Relaxed surfaces of Cs2Hg3C22 (P-1)

Miller indices refer to the conventional cell with roughly a = 8.3 Å, b = 8.3 Å, c = 12.9 Å, alpha = 87.3°, beta = 77.6°, gamma = 62.3°. A slab's termination, or an adsorbate's site, needn't be the most stable one. Unless it was free, the lattice is the bulk crystal's, which may come from another functional.

A (111) slab (88 C, 8 Cs and 12 Hg atoms), relaxed in r2SCAN with the first 54 atoms held:
108
Lattice="8.5632 0 0 2.1502 13.5864 0 0 0 26.3179" pbc="T T F"
C 2.554 0.23 11.546
C 3.98 0.23 11.548
C 6.836 0.231 11.539
C 8.261 0.231 11.538
C 0.414 1.467 11.505
C 1.841 1.465 11.512
C 4.695 1.465 11.516
C 6.122 1.467 11.501
C 2.556 2.701 11.479
C 3.981 2.701 11.478
C 6.838 2.702 11.469
C 8.264 2.702 11.471
C 1.842 3.938 11.474
C 4.698 3.938 11.471
C 6.125 3.939 11.468
C 8.978 3.937 11.463
C 2.557 5.172 11.488
C 3.985 5.173 11.485
C 6.84 5.174 11.46
C 8.264 5.174 11.459
C 1.844 6.409 11.471
C 4.698 6.409 11.474
C 6.127 6.409 11.464
C 8.98 6.408 11.463
C 2.558 7.643 11.495
C 3.985 7.642 11.503
C 6.84 7.642 11.489
C 8.268 7.643 11.482
C 1.846 8.876 11.522
C 4.7 8.875 11.535
C 6.127 8.877 11.528
C 8.983 8.876 11.514
C 2.56 10.109 11.546
C 8.269 10.11 11.543
C 1.848 11.346 11.529
C 8.983 11.345 11.532
C 2.562 12.581 11.543
C 6.843 12.58 11.549
C 8.27 12.581 11.546
C 3.988 10.11 11.554
C 6.841 10.109 11.553
C 4.703 11.344 11.558
C 6.128 11.344 11.557
C 3.99 12.581 11.554
Hg 1.824 0.322 14.781
Cs 7.404 2.376 14.76
Cs 3.454 3.643 14.759
Hg 8.992 5.491 14.765
Hg 5.87 6.36 14.781
Hg 2.842 7.495 14.806
Hg 8.283 8.363 14.821
Cs 5.258 10.212 14.827
Cs 9.871 11.478 14.826
Hg 6.888 13.532 14.805
Hg 5.614 9.687 5.364
Hg 1.436 8.942 7.857
Hg 7.184 10.342 7.922
Hg 6.057 2.815 8.1
Hg 0.496 2.963 8.107
Hg 4.252 9.872 8.082
Cs 3.333 0.189 8.368
Cs 3.216 5.66 8.356
Cs 7.299 6.543 8.35
Cs 9.914 12.742 8.439
C 0.526 0.833 18.063
C 1.953 0.833 18.069
C 4.806 0.833 18.068
C 6.233 0.832 18.064
C 2.667 2.069 18.069
C 4.093 2.068 18.069
C 6.949 2.068 18.078
C 8.376 2.067 18.075
C 0.527 3.304 18.075
C 1.954 3.304 18.073
C 4.809 3.304 18.075
C 6.236 3.304 18.078
C 2.668 4.54 18.095
C 4.096 4.54 18.096
C 6.951 4.54 18.096
C 8.377 4.539 18.098
C 1.955 5.774 18.117
C 4.811 5.775 18.115
C 6.238 5.774 18.116
C 9.092 5.774 18.12
C 2.67 7.008 18.132
C 4.097 7.008 18.127
C 6.952 7.008 18.126
C 8.379 7.008 18.131
C 1.957 8.241 18.131
C 4.811 8.242 18.121
C 6.239 8.242 18.12
C 9.094 8.242 18.133
C 2.671 9.476 18.114
C 4.098 9.477 18.116
C 6.953 9.477 18.115
C 8.381 9.476 18.117
C 1.959 10.712 18.103
C 4.813 10.713 18.112
C 6.24 10.713 18.109
C 9.095 10.712 18.104
C 2.674 11.948 18.077
C 4.101 11.949 18.08
C 6.954 11.949 18.08
C 8.382 11.947 18.076
C 4.816 13.185 18.075
C 6.242 13.184 18.076
C 9.097 13.183 18.06
C 10.524 13.183 18.061

A (112) slab (132 C, 12 Cs and 18 Hg atoms), relaxed in r2SCAN with the first 74 atoms held:
162
Lattice="8.5632 0 0 -2.1575 17.5277 0 0 0 32.2303" pbc="T T F"
Cs 5.206 13.162 12.808
C -0.323 4.812 12.914
C 2.532 4.822 12.891
C 3.957 4.823 12.889
C 6.812 4.81 12.916
Cs 1.256 14.337 13.282
C 0.391 5.962 13.367
C 1.819 5.966 13.357
C 4.672 5.966 13.356
C 6.1 5.963 13.364
C 2.533 7.099 13.842
C 3.96 7.103 13.837
C 6.814 7.098 13.848
C -0.322 7.094 13.856
Hg -1.727 16.249 14.032
Hg 3.922 16.607 14.152
C 0.392 8.226 14.348
C 1.82 8.229 14.342
C 4.675 8.234 14.328
C 6.102 8.231 14.336
C -0.32 9.363 14.828
C 2.534 9.363 14.827
C 3.962 9.367 14.818
C 6.816 9.366 14.82
Cs 3.097 0.992 14.902
C 0.396 10.506 15.295
C 1.82 10.507 15.293
C 4.675 10.517 15.271
C 6.103 10.519 15.268
Cs 7.71 2.166 15.376
C 2.535 11.655 15.749
C 3.962 11.657 15.746
C 6.818 11.658 15.743
C -0.318 11.654 15.754
Hg 4.685 3.878 16.074
C 0.396 12.802 16.21
C 1.822 12.802 16.212
C 4.679 12.806 16.203
C 6.104 12.807 16.202
Hg 1.563 4.677 16.414
C -0.317 13.96 16.641
C 2.538 13.958 16.645
C 3.965 13.966 16.631
C 6.819 13.964 16.635
Hg 7.097 5.72 16.862
C 0.399 15.118 17.074
C 1.824 15.119 17.073
C 4.68 15.123 17.065
C 6.106 15.122 17.067
Hg 3.976 6.519 17.202
C -1.743 16.271 17.522
C -0.315 16.267 17.533
C 2.54 16.268 17.53
C 3.967 16.27 17.527
Cs 0.95 8.231 17.9
C 0.399 17.406 18.008
C 1.827 17.408 18.006
C 4.682 17.418 17.983
C 6.107 17.419 17.982
C 0.417 1.034 18.449
C 6.127 1.034 18.449
Cs 5.563 9.405 18.374
C 1.844 1.031 18.456
C 4.698 1.03 18.459
C 2.558 2.166 18.94
C 3.985 2.163 18.948
C 6.84 2.168 18.934
C 8.268 2.171 18.929
Hg 2.581 11.318 19.125
Hg -0.334 11.675 19.244
C 0.419 3.303 19.421
C 1.846 3.299 19.428
C 4.7 3.294 19.44
C 6.127 3.298 19.434
Cs 7.538 0.93 8.155
Hg 1.65 3.922 9.025
Hg 4.881 3.918 9.008
Hg 5.376 9.861 9.064
Hg -0.972 11.319 9.578
Hg 3.143 11.307 9.585
C 4.681 13.061 9.597
C 6.052 13.057 9.616
C 0.406 13.01 9.91
C 1.773 13.012 9.905
C 3.953 14.24 9.934
C -0.333 14.217 10.042
C 2.507 14.223 10.021
C 6.784 14.232 9.96
C 0.371 15.422 10.311
C 1.802 15.426 10.298
C 4.653 15.426 10.281
C 6.084 15.423 10.29
Cs 7.559 6.979 10.387
Cs 3.27 7.219 10.521
C -1.765 16.598 10.693
C -0.341 16.603 10.68
C 2.514 16.607 10.671
C 3.939 16.6 10.689
C 2.534 0.233 11.093
C 3.955 0.234 11.092
C 6.812 0.217 11.137
C 8.24 0.217 11.139
Hg 1.056 9.962 11.069
C 0.392 1.381 11.547
C 1.817 1.392 11.518
C 4.673 1.391 11.521
C 6.097 1.382 11.547
C 2.531 2.546 11.944
C 3.959 2.546 11.946
C 6.813 2.531 11.987
C 8.239 2.532 11.985
C 0.392 3.677 12.432
C 1.816 3.683 12.421
C 4.673 3.683 12.42
C 6.097 3.676 12.435
C -0.293 4.427 19.919
C 2.558 4.426 19.922
C 3.985 4.422 19.934
C 6.843 4.426 19.925
Cs 5.306 14.443 20.296
C 0.42 5.563 20.394
C 1.844 5.563 20.394
C 4.701 5.556 20.414
C 6.127 5.559 20.407
C -0.296 6.704 20.863
C 2.559 6.704 20.864
C 3.984 6.7 20.873
C 6.842 6.702 20.869
Cs 0.929 16.837 21.153
C 0.418 7.848 21.317
C 1.845 7.847 21.317
C 4.699 7.844 21.327
C 6.126 7.844 21.328
C -0.296 9.001 21.752
C 2.559 9 21.752
C 3.984 9.001 21.751
C 6.841 9 21.753
Hg 7.729 0.259 22.219
C 0.417 10.154 22.182
C 1.845 10.153 22.181
C 4.699 10.158 22.168
C 6.126 10.158 22.17
C -0.298 11.314 22.583
C 2.559 11.316 22.576
C 3.981 11.317 22.572
C 6.843 11.317 22.576
Cs 5.711 3.237 22.937
C 0.416 12.489 22.964
C 1.844 12.491 22.957
C 4.696 12.492 22.96
C 6.128 12.492 22.961
C -0.285 13.666 23.337
C 2.547 13.671 23.317
C 3.988 13.675 23.301
C 6.834 13.672 23.318
C 4.728 14.862 23.565
C 6.089 14.855 23.59
C 0.456 14.831 23.678
C 1.816 14.841 23.664
Hg 3.398 16.603 23.882
Hg -1.131 16.522 24.098
Hg 3.269 0.451 24.556

A (112) slab (176 C, 16 Cs and 24 Hg atoms), relaxed in r2SCAN with the first 70 atoms held:
216
Lattice="8.5632 0 0 -2.1575 17.5277 0 0 0 37.3225" pbc="T T F"
Cs 7.71 2.166 15.376
C 2.535 11.655 15.749
C 3.962 11.657 15.746
C 6.818 11.658 15.743
C -0.318 11.654 15.754
Hg 4.685 3.878 16.074
C 0.396 12.802 16.21
C 1.822 12.802 16.212
C 4.679 12.806 16.203
C 6.104 12.807 16.202
Hg 1.563 4.677 16.414
C -0.317 13.96 16.641
C 2.538 13.958 16.645
C 3.965 13.966 16.631
C 6.819 13.964 16.635
Hg 7.097 5.72 16.862
C 0.399 15.118 17.074
C 1.824 15.119 17.073
C 4.68 15.123 17.065
C 6.106 15.122 17.067
Hg 3.976 6.519 17.202
C -1.743 16.271 17.522
C -0.315 16.267 17.533
C 2.54 16.268 17.53
C 3.967 16.27 17.527
Cs 0.95 8.231 17.9
C 0.399 17.406 18.008
C 1.827 17.408 18.006
C 4.682 17.418 17.983
C 6.107 17.419 17.982
C 0.417 1.034 18.449
C 6.127 1.034 18.449
Cs 5.563 9.405 18.374
C 1.844 1.031 18.456
C 4.698 1.03 18.459
C 2.558 2.166 18.94
C 3.985 2.163 18.948
C 6.84 2.168 18.934
C 8.268 2.171 18.929
Hg 2.581 11.318 19.125
Hg -0.334 11.675 19.244
C 0.419 3.303 19.421
C 1.846 3.299 19.428
C 4.7 3.294 19.44
C 6.127 3.298 19.434
C -0.294 4.435 19.91
C 2.56 4.434 19.912
C 3.988 4.431 19.92
C 6.841 4.431 19.919
Cs 5.247 13.588 19.994
C 0.42 5.585 20.363
C 1.848 5.587 20.361
C 4.703 5.574 20.387
C 6.128 5.575 20.385
Cs 1.297 14.762 20.468
C -0.293 6.725 20.839
C 2.562 6.726 20.836
C 3.99 6.723 20.846
C 6.843 6.723 20.841
Hg -1.728 16.474 21.166
C 0.423 7.874 21.295
C 1.848 7.875 21.295
C 4.704 7.871 21.302
C 6.13 7.87 21.304
Hg 3.713 17.273 21.506
C -0.291 9.035 21.724
C 2.564 9.033 21.727
C 3.991 9.029 21.734
C 6.845 9.027 21.737
Hg 2.842 0.788 21.955
Cs 7.53 0.715 8.07
Hg 5.389 9.813 8.847
Hg 4.876 3.854 8.947
Hg 1.647 3.824 8.968
Hg -0.961 11.393 9.203
Hg 3.155 11.352 9.362
C 6.058 13.122 9.444
C 4.687 13.114 9.46
C 0.416 13.079 9.633
C 1.78 13.077 9.643
C 6.79 14.279 9.838
C -0.325 14.265 9.893
C 2.517 14.266 9.897
C 3.963 14.277 9.851
C 4.662 15.45 10.24
C 6.093 15.45 10.237
Cs 7.572 6.886 10.268
C 0.379 15.442 10.267
C 1.811 15.444 10.265
Cs 3.223 7.197 10.449
C -1.756 16.614 10.668
C -0.333 16.615 10.668
C 2.523 16.615 10.669
C 3.946 16.614 10.67
Hg 1.005 10.008 10.783
C 2.541 0.239 11.101
C 3.964 0.239 11.102
C 6.82 0.229 11.128
C 8.248 0.228 11.129
C 1.824 1.395 11.532
C 4.68 1.396 11.532
C 0.399 1.388 11.553
C 6.105 1.389 11.551
C 6.82 2.543 11.986
C 8.247 2.542 11.986
C 2.538 2.553 11.957
C 3.966 2.554 11.955
Cs 5.593 11.532 12.245
C 0.399 3.694 12.42
C 1.824 3.698 12.413
C 4.68 3.701 12.405
C 6.105 3.695 12.417
C -0.318 4.84 12.881
C 2.54 4.846 12.867
C 3.963 4.848 12.861
C 6.821 4.841 12.877
Cs 1.295 13.204 12.886
C 0.398 5.989 13.326
C 1.824 5.989 13.326
C 4.679 5.993 13.314
C 6.104 5.993 13.314
C -0.318 7.124 13.808
C 2.538 7.122 13.815
C 3.963 7.128 13.801
C 6.821 7.131 13.794
Hg -1.588 15.594 13.779
Hg 3.964 15.987 13.933
C 0.396 8.251 14.306
C 1.823 8.251 14.307
C 4.677 8.26 14.283
C 6.106 8.259 14.284
Cs 3.215 0.633 14.746
C -0.317 9.38 14.794
C 2.536 9.38 14.795
C 3.962 9.381 14.794
C 6.82 9.379 14.798
C 0.397 10.516 15.275
C 1.821 10.516 15.275
C 4.676 10.516 15.281
C 6.104 10.515 15.284
C 0.423 10.188 22.157
C 1.849 10.183 22.168
C 4.706 10.181 22.168
C 6.129 10.181 22.168
Hg -0.078 1.811 22.403
C -0.293 11.334 22.611
C 2.562 11.328 22.624
C 3.989 11.328 22.623
C 6.845 11.329 22.621
Cs 5.3 3.439 23.061
C 0.422 12.471 23.092
C 1.845 12.469 23.096
C 4.702 12.471 23.084
C 6.129 12.468 23.094
C -0.293 13.605 23.578
C 2.56 13.608 23.572
C 3.986 13.612 23.561
C 6.844 13.603 23.581
Cs 1.309 5.154 23.749
C 0.421 14.733 24.071
C 1.847 14.737 24.065
C 4.7 14.731 24.079
C 6.128 14.724 24.092
Hg 6.69 6.937 24.435
C -1.722 15.85 24.59
C -0.294 15.855 24.577
C 2.56 15.862 24.566
C 3.985 15.857 24.578
Hg 3.841 7.985 24.84
C 0.42 16.989 25.059
C 1.848 16.991 25.053
C 4.699 16.987 25.064
C 6.126 16.984 25.072
C 0.435 0.599 25.533
C 1.862 0.602 25.524
C 4.718 0.605 25.513
C 6.143 0.604 25.517
Cs 0.672 9.895 25.519
C 8.282 1.75 25.975
C 2.576 1.753 25.965
C 4.002 1.753 25.965
C 6.857 1.751 25.971
Cs 5.029 11.844 26.268
C 0.433 2.902 26.407
C 1.86 2.902 26.406
C 4.715 2.901 26.409
C 6.143 2.9 26.411
C -0.282 4.058 26.834
C 2.575 4.057 26.836
C 4.001 4.058 26.836
C 6.855 4.056 26.841
C 0.432 5.214 27.259
C 1.86 5.213 27.261
C 4.714 5.207 27.278
C 6.141 5.205 27.282
Hg 1.312 12.983 27.581
C -0.286 6.368 27.679
C 2.576 6.37 27.675
C 3.998 6.362 27.692
C 6.856 6.362 27.694
C 0.429 7.54 28.076
C 1.86 7.543 28.067
C 4.712 7.532 28.091
C 6.141 7.533 28.088
Cs -0.904 15.845 28.064
C -0.279 8.714 28.449
C 2.565 8.715 28.447
C 4.01 8.707 28.473
C 6.843 8.711 28.456
C 0.459 9.897 28.742
C 1.82 9.891 28.754
C 4.75 9.867 28.828
C 6.111 9.88 28.805
Hg -0.886 11.636 29.031
Hg 3.163 11.543 29.3
Hg 5.402 13.007 29.73

A (211) slab (132 C, 12 Cs and 18 Hg atoms), relaxed in r2SCAN with the first 56 atoms held:
162
Lattice="14.2888 0 0 -6.8012 13.0251 0 0 0 28.6038" pbc="T T F"
C 11.095 2.442 12.2
C 11.735 3.713 12.297
C -1.298 6.266 12.446
C -0.677 7.55 12.505
C 0.546 10.128 12.587
C 1.152 11.419 12.621
C 9.195 0.96 12.736
Cs 2.643 1.596 12.708
C 9.818 2.241 12.801
Hg 7.769 11.068 12.857
C 11.091 4.784 12.987
C -2.567 6.06 13.065
C -1.327 8.626 13.18
C -0.707 9.912 13.238
C 0.507 12.492 13.303
C 7.931 0.75 13.364
Cs 5.08 8.294 13.396
C 9.177 3.312 13.494
C 9.811 4.585 13.582
Hg 2.855 5.085 13.656
C -3.216 7.135 13.743
C -2.6 8.422 13.791
C -1.351 10.983 13.923
C -0.746 12.276 13.953
C 7.287 1.822 14.052
C 7.915 3.1 14.126
Hg -0.458 0.911 14.171
C 9.163 5.661 14.259
C 9.796 6.934 14.345
Hg 5.128 11.684 14.433
C -3.245 9.495 14.478
C -2.616 10.773 14.552
C 5.416 0.319 14.651
C 6.021 1.613 14.681
C 7.27 4.173 14.813
C 7.886 5.46 14.861
Hg 1.815 7.51 14.948
C 9.148 8.01 15.022
C -4.507 9.283 15.109
Cs -0.41 4.301 15.208
C -3.26 11.845 15.239
C 4.164 0.103 15.3
C 5.377 2.684 15.365
C 5.998 3.969 15.424
C 7.237 6.535 15.539
C 7.868 7.811 15.617
Hg 11.19 1.527 15.747
C -5.148 10.354 15.803
Cs 2.027 10.999 15.896
C -4.525 11.635 15.868
C 3.518 1.176 15.983
C 4.124 2.468 16.016
C 5.347 5.045 16.099
C 5.968 6.33 16.157
C 7.224 8.882 16.307
C 7.864 10.154 16.403
Hg 9.713 6.234 6.983
Hg -4.076 8.88 7.939
Hg -2.063 11.439 8.088
Hg 7.313 5.554 8.28
Cs -0.149 8.034 8.427
Hg 5.481 1.399 8.494
C 8.384 9.703 8.856
C -4.042 12.65 8.923
C 3.307 0.839 8.961
Cs 9.246 1.951 9.035
C 4.712 3.549 9.005
C 5.271 4.806 8.984
C 6.601 7.605 9.079
C 7.144 8.942 9.131
C 8.167 11.107 9.199
C -5.406 12.393 9.255
C 2.693 2.044 9.39
C 3.36 3.353 9.447
C 4.603 5.971 9.478
C 5.259 7.327 9.527
C 6.238 9.918 9.637
C 6.831 11.179 9.675
C 0.708 0.568 9.769
C 1.346 1.873 9.831
C 2.652 4.472 9.984
C 3.282 5.776 10.023
Hg 10.033 6.384 9.966
C 4.43 8.373 10.084
C 4.966 9.684 10.126
C 6.186 12.275 10.214
C 13.662 0.49 10.282
C 0.672 3.007 10.429
C 1.319 4.284 10.514
C 2.551 6.864 10.628
C 3.134 8.166 10.638
C 4.285 10.782 10.718
C 4.895 12.068 10.762
C 13.014 1.58 10.914
C -0.628 2.843 11.006
Cs -3.482 10.25 11.144
C 0.641 5.376 11.156
C 1.263 6.663 11.212
C 2.445 9.259 11.265
C 3.03 10.559 11.312
C 11.07 0.116 11.421
C 11.725 1.382 11.5
C -1.277 3.917 11.684
Cs 6.726 4.915 11.7
C -0.648 5.193 11.755
C 0.588 7.752 11.868
C 1.189 9.045 11.905
C 2.395 11.637 11.986
C 3.011 12.921 12.039
C 2.275 0.958 16.618
C -5.142 12.7 16.565
C 3.481 3.551 16.698
C 4.083 4.843 16.736
C 5.318 7.402 16.849
Cs -2.056 7.681 16.903
C 5.947 8.678 16.92
C 7.234 11.214 17.104
C -6.4 12.479 17.183
C 1.64 2.036 17.291
C 2.225 3.337 17.339
C 3.407 5.932 17.392
C 4.029 7.219 17.448
Cs 8.152 2.345 17.46
C 5.298 9.752 17.598
C 5.946 11.015 17.69
C -0.225 0.527 17.842
C 0.385 1.813 17.886
C 1.536 4.43 17.966
C 2.12 5.731 17.976
C 3.352 8.312 18.09
C 3.998 9.589 18.175
C 5.297 12.106 18.322
C 12.773 0.32 18.39
C -0.296 2.911 18.478
C 0.24 4.222 18.52
Hg 8.926 6.212 18.638
C 1.388 6.819 18.581
C 2.018 8.123 18.62
C 3.324 10.722 18.772
C 3.963 12.027 18.835
C 12.128 1.416 18.928
C 12.721 2.678 18.966
C -0.588 5.268 19.076
C 0.067 6.625 19.126
C 1.31 9.242 19.157
C 1.977 10.551 19.214
C 10.076 0.203 19.348
C 10.792 1.489 19.404
C 11.815 3.653 19.472
C -1.931 4.99 19.524
C -0.601 7.789 19.62
C -0.042 9.046 19.599
Cs -4.575 10.645 19.569
C 1.363 11.756 19.643
C 10.575 2.892 19.748
C 1.911 12.971 19.68
Hg -0.811 11.196 20.11
Cs 4.82 4.561 20.177
Hg -2.643 7.042 20.323
Hg 6.733 1.157 20.516
Hg 8.746 3.716 20.665
Hg 9.246 6.361 21.62

A (211) slab (220 C, 20 Cs and 30 Hg atoms), relaxed in r2SCAN with the first 56 atoms held:
270
Lattice="14.2888 0 0 -6.8012 13.0251 0 0 0 36.8171" pbc="T T F"
C 7.224 8.882 16.307
C 7.864 10.154 16.403
C 2.255 0.966 16.612
C -5.168 12.707 16.553
C 3.477 3.543 16.694
C 4.083 4.835 16.728
C 5.325 7.401 16.842
Cs -1.227 8.037 16.815
C 5.948 8.682 16.908
Hg 10.7 4.484 16.964
C 7.221 11.225 17.094
C -6.437 12.501 17.172
C 1.604 2.042 17.287
C 2.224 3.327 17.345
C 3.438 5.908 17.41
Cs 8.011 1.71 17.502
C 4.061 7.191 17.471
C 5.307 9.753 17.601
C 5.941 11.026 17.689
C -0.285 0.551 17.85
Hg -1.015 11.526 17.762
C 0.331 1.838 17.897
C 1.58 4.398 18.029
C 2.185 5.692 18.059
C 3.417 8.263 18.158
C 4.045 9.541 18.232
Hg 9.96 7.352 18.277
C 5.293 12.102 18.366
C 12.727 0.35 18.451
Hg 8.06 5.1 18.54
C -0.314 2.911 18.585
C 0.315 4.189 18.659
C 1.546 6.76 18.758
C 2.151 8.054 18.788
C 3.4 10.614 18.92
C 4.016 11.901 18.968
Hg 4.746 0.926 19.055
C 12.079 1.426 19.128
C 12.713 2.699 19.216
C -0.329 5.261 19.346
Cs -4.28 10.742 19.315
C 0.293 6.544 19.407
C 1.507 9.125 19.472
C 2.127 10.41 19.531
C 3.367 12.976 19.645
C 10.799 1.227 19.723
C 12.072 3.77 19.91
Hg 7.32 7.968 19.853
Cs 4.958 4.415 20.002
C -1.594 5.051 19.975
C -0.352 7.617 20.089
C 0.254 8.909 20.123
C 1.477 11.486 20.206
C 2.098 12.771 20.264
C 10.156 2.298 20.414
C 10.796 3.57 20.51
Hg 9.615 6.296 6.839
Hg -4.129 8.901 7.903
Hg -2.257 11.337 8.106
Hg 5.441 1.403 8.226
Hg 7.275 5.559 8.24
Cs -0.224 8.016 8.384
C 3.236 0.888 8.818
Cs 9.266 2.033 8.76
C 8.324 9.737 8.796
C -4.111 12.692 8.825
C 4.663 3.57 8.943
C 5.233 4.823 8.959
C 6.56 7.631 9.04
C 7.088 8.975 9.075
C 8.099 11.147 9.119
C -5.473 12.432 9.17
C 2.622 2.083 9.275
C 3.296 3.385 9.346
C 4.565 5.994 9.436
C 5.213 7.354 9.477
C 6.171 9.956 9.557
C 6.76 11.219 9.585
C 0.639 0.606 9.678
C 1.289 1.903 9.757
Hg 10.08 6.361 9.793
C 2.593 4.503 9.894
C 3.232 5.803 9.953
C 4.375 8.405 10.013
C 4.894 9.724 10.032
C 6.104 12.321 10.102
C 13.583 0.534 10.169
C 0.613 3.036 10.343
C 1.261 4.314 10.42
C 2.503 6.89 10.556
C 3.084 8.193 10.573
C 4.202 10.829 10.605
C 4.805 12.12 10.636
C 12.929 1.625 10.79
C -0.698 2.881 10.894
C 0.593 5.4 11.072
C 1.22 6.685 11.142
C 2.391 9.287 11.195
C 2.956 10.6 11.219
C 10.968 0.174 11.282
Cs -3.849 10.182 11.252
C 11.626 1.44 11.355
Cs 4.84 1.268 11.589
C -1.345 3.954 11.571
C -0.696 5.217 11.666
Cs 6.857 5.218 11.676
C 0.55 7.769 11.805
C 1.144 9.064 11.844
C 2.313 11.677 11.89
C 2.913 12.974 11.916
C 11.001 2.501 12.063
C 11.662 3.758 12.176
C -1.335 6.282 12.374
C -0.708 7.558 12.448
C 0.504 10.137 12.539
C 9.104 1.009 12.634
C 1.089 11.44 12.564
C 9.738 2.286 12.695
C 11.044 4.814 12.906
C -2.599 6.075 13.005
Hg 7.734 11.883 13.044
Hg 1.583 1.576 13.221
C -1.338 8.624 13.162
Cs 5.425 8.71 13.191
C -0.726 9.909 13.219
C 7.888 0.766 13.336
Hg 3.169 4.501 13.296
C 0.478 12.5 13.294
C 9.137 3.336 13.446
C 9.777 4.605 13.531
C -3.233 7.142 13.714
C -2.602 8.414 13.798
C -1.355 10.978 13.936
C -0.743 12.263 13.993
C 7.273 1.827 14.062
C 7.895 3.109 14.115
C 9.147 5.671 14.241
C 9.779 6.942 14.319
C -3.236 9.485 14.503
Hg 5.114 12.15 14.461
C -2.608 10.761 14.585
C 5.433 0.304 14.707
C 6.034 1.6 14.732
Hg 2.061 7.082 14.662
C 7.269 4.173 14.828
C 7.885 5.459 14.872
Cs -0.334 4.071 15.028
C 9.14 8.014 15.012
C -4.508 9.28 15.114
C 4.167 0.095 15.328
C -3.249 11.835 15.272
C 5.388 2.676 15.404
C 6.004 3.963 15.451
C 7.233 6.537 15.54
C 7.864 7.813 15.613
Hg 11.223 1.705 15.727
C -5.148 10.353 15.809
Cs 2.042 10.731 15.777
C -4.52 11.631 15.882
C 3.52 1.173 15.996
C 4.131 2.462 16.038
C 5.353 5.042 16.114
C 5.967 6.329 16.161
C -2.236 6.123 20.656
C -1.621 7.41 20.703
C -0.4 9.99 20.779
C 0.212 11.279 20.821
C 8.251 0.821 20.935
Cs 1.689 1.721 21.041
C 8.879 2.099 21.008
Hg 6.797 10.747 21.09
C 10.156 4.639 21.204
C 10.787 5.915 21.277
C -2.272 8.489 21.367
C -1.656 9.776 21.413
C 6.98 0.617 21.545
C -0.436 12.357 21.489
C 8.24 3.172 21.703
C 8.88 4.438 21.805
Cs 4.065 8.381 21.789
C 10.135 6.993 21.946
C -3.538 8.279 21.989
C -2.303 10.852 22.085
C -1.702 12.148 22.11
C 6.339 1.691 22.232
Hg 1.67 5.37 22.156
C 6.968 2.967 22.314
Hg 12.906 0.302 22.356
C 8.24 5.51 22.498
C 8.873 6.782 22.576
C -4.164 9.343 22.702
C 4.475 0.189 22.824
C -3.541 10.625 22.755
C 5.087 1.475 22.881
C 6.333 4.039 23.019
C 6.964 5.31 23.103
C 8.243 7.847 23.286
C 8.883 9.116 23.371
Hg 0.562 7.951 23.521
C -4.157 11.686 23.482
C -3.548 12.977 23.523
C 4.458 2.543 23.598
Cs -1.694 3.742 23.626
Hg 2.148 10.876 23.596
C 5.069 3.828 23.655
Hg 10.286 0.569 23.773
C 6.33 6.377 23.812
C 6.976 7.638 23.911
C 8.282 10.166 24.122
C -5.373 11.443 24.183
C 2.642 1.012 24.253
C 3.227 2.315 24.278
C 4.439 4.894 24.369
C 5.066 6.17 24.443
C 6.358 8.695 24.641
C 7.019 9.951 24.754
C 1.418 0.775 24.927
C -5.984 12.503 24.902
C 2.587 3.388 24.974
C 3.182 4.684 25.012
Cs -3.126 7.234 25.141
C 4.427 7.235 25.151
C 5.076 8.499 25.246
Cs -1.108 11.184 25.228
C 6.394 11.012 25.462
C 7.052 12.278 25.535
C 0.775 1.852 25.598
Cs 7.58 2.27 25.565
C 1.34 3.165 25.622
C 2.511 5.767 25.675
C 3.139 7.052 25.745
C 4.429 9.571 25.923
C 5.091 10.827 26.027
C 13.215 0.332 26.181
C -0.471 1.623 26.212
C 0.647 4.259 26.244
C 1.229 5.562 26.261
C 2.47 8.138 26.398
C 3.118 9.416 26.474
C 4.436 11.918 26.648
C 11.916 0.131 26.715
C -1.163 2.728 26.785
C -0.644 4.047 26.804
C 0.5 6.649 26.864
C 1.138 7.95 26.923
Hg 7.94 6.091 27.024
C 2.442 10.549 27.06
C 3.092 11.846 27.139
C 11.26 1.233 27.232
C 11.849 2.496 27.26
C -1.482 5.098 27.34
C -0.833 6.458 27.381
C 0.435 9.067 27.471
C 1.109 10.369 27.542
C 9.205 0.02 27.647
C 9.921 1.305 27.698
C 10.932 3.477 27.742
C 11.46 4.821 27.777
C -1.502 7.629 27.858
C -0.932 8.882 27.874
C 9.696 2.715 28.021
C 0.495 11.564 27.999
C 1.041 12.785 27.993
Cs 8.754 10.419 28.057
Cs 3.955 4.436 28.433
Hg -3.544 6.893 28.578
Hg -1.709 11.049 28.591
Hg 5.988 1.115 28.711
Hg 7.86 3.551 28.914
Hg 8.405 6.157 29.978
